Relaxed structures: Cmce Ga(100) on P63/mmc BN(0001)

1 cell of Ga(100) on 6 of BN(0001), with [001] along [1-100]; the film is strained by −0.8% and −3.3% in the plane and +2.5% along its normal. The learned potential PET-MAD placed the film on the substrate, for up to three pairs of terminations. DFT then relaxed up to 6 Å on each side of the interface, with the rest of the substrate held and the rest of the film rigid, and the same atoms of each slab alone.

The interface (B36Ga24N36), relaxed in r2SCAN+rVV10:
96
Lattice="0 4.3341 0 -7.5069 0 0 0 0 44.8" pbc="T T F"
N -6.239 0.723 6.749
N -3.737 0.723 6.749
N -1.235 0.723 6.749
B -7.49 1.445 6.75
B -4.988 1.445 6.75
B -2.486 1.445 6.75
N -7.49 2.89 6.749
N -4.988 2.89 6.749
N -2.486 2.89 6.749
B -6.239 3.612 6.75
B -3.737 3.612 6.75
B -1.234 3.612 6.75
B -6.265 0.713 10.072
B -3.763 0.713 10.072
B -1.261 0.713 10.072
N -5.014 1.436 10.072
N -2.512 1.436 10.072
N -0.01 1.436 10.072
B -5.014 2.88 10.072
B -2.512 2.88 10.072
B -0.01 2.88 10.072
N -6.266 3.603 10.072
N -3.763 3.603 10.072
N -1.261 3.603 10.072
N -6.256 0.722 13.441
N -3.753 0.722 13.441
N -1.251 0.722 13.441
B -5.005 1.445 13.441
B -2.502 1.445 13.441
B 0 1.445 13.441
N -5.005 2.889 13.441
N -2.502 2.889 13.441
N 0 2.889 13.441
B -6.256 3.612 13.441
B -3.753 3.612 13.441
B -1.251 3.612 13.441
B -6.256 0.722 16.677
B -3.753 0.722 16.677
B -1.251 0.722 16.677
N -5.005 1.445 16.677
N -2.502 1.445 16.677
N 0 1.445 16.677
B -5.005 2.889 16.677
B -2.502 2.889 16.677
B 0 2.889 16.677
N -6.256 3.612 16.677
N -3.753 3.612 16.677
N -1.251 3.612 16.677
N -6.252 0.728 19.995
N -3.75 0.728 19.995
N -1.248 0.728 19.995
B -7.503 1.45 19.995
B -5.001 1.451 19.995
B -2.499 1.45 19.995
N -7.503 2.895 19.994
N -5.001 2.895 19.995
N -2.499 2.895 19.995
B -6.253 3.618 19.995
B -3.75 3.618 19.995
B -1.248 3.617 19.994
B -6.26 0.727 23.292
B -3.758 0.726 23.295
B -1.255 0.725 23.292
N -5.009 1.449 23.294
N -2.507 1.448 23.291
N -0.004 1.449 23.286
B -5.009 2.893 23.292
B -2.506 2.893 23.295
B -0.005 2.894 23.291
N -6.26 3.616 23.286
N -3.758 3.615 23.291
N -1.256 3.616 23.294
Ga -2.491 1.29 26.691
Ga -0.025 1.663 26.692
Ga -3.776 3.458 26.689
Ga -6.243 3.83 26.69
Ga -6.165 1.015 29.034
Ga -3.856 1.944 29.034
Ga -0.101 3.183 29.035
Ga -2.412 4.11 29.033
Ga -2.428 1.107 31.341
Ga -0.084 1.854 31.343
Ga -3.838 3.273 31.348
Ga -6.184 4.021 31.346
Ga -6.191 1.124 33.628
Ga -3.829 1.834 33.634
Ga -0.085 3.278 33.636
Ga -2.427 4.016 33.63
Ga -2.397 1.022 35.902
Ga -0.116 1.934 35.9
Ga -3.867 3.191 35.894
Ga -6.148 4.103 35.888
Ga -6.246 1.322 38.167
Ga -3.775 1.663 38.179
Ga -0.028 3.49 38.17
Ga -2.501 3.83 38.182

The strained slab of Cmce Ga(100) alone (Ga24), relaxed in r2SCAN+rVV10:
24
Lattice="0 4.3341 0 -7.5069 0 0 0 0 25.6" pbc="T T F"
Ga -2.49 1.293 7.006
Ga -0.024 1.671 7.001
Ga -3.779 3.46 7.005
Ga -6.245 3.838 7
Ga -6.162 1.012 9.335
Ga -3.858 1.945 9.338
Ga -0.103 3.18 9.336
Ga -2.408 4.11 9.336
Ga -2.426 1.107 11.637
Ga -0.081 1.851 11.639
Ga -3.837 3.273 11.644
Ga -6.181 4.018 11.641
Ga -6.186 1.119 13.917
Ga -3.824 1.829 13.924
Ga -0.08 3.273 13.925
Ga -2.422 4.012 13.919
Ga -2.393 1.017 16.191
Ga -0.112 1.93 16.189
Ga -3.862 3.186 16.183
Ga -6.143 4.098 16.177
Ga -6.241 1.317 18.456
Ga -3.77 1.658 18.468
Ga -0.024 3.485 18.459
Ga -2.496 3.825 18.471
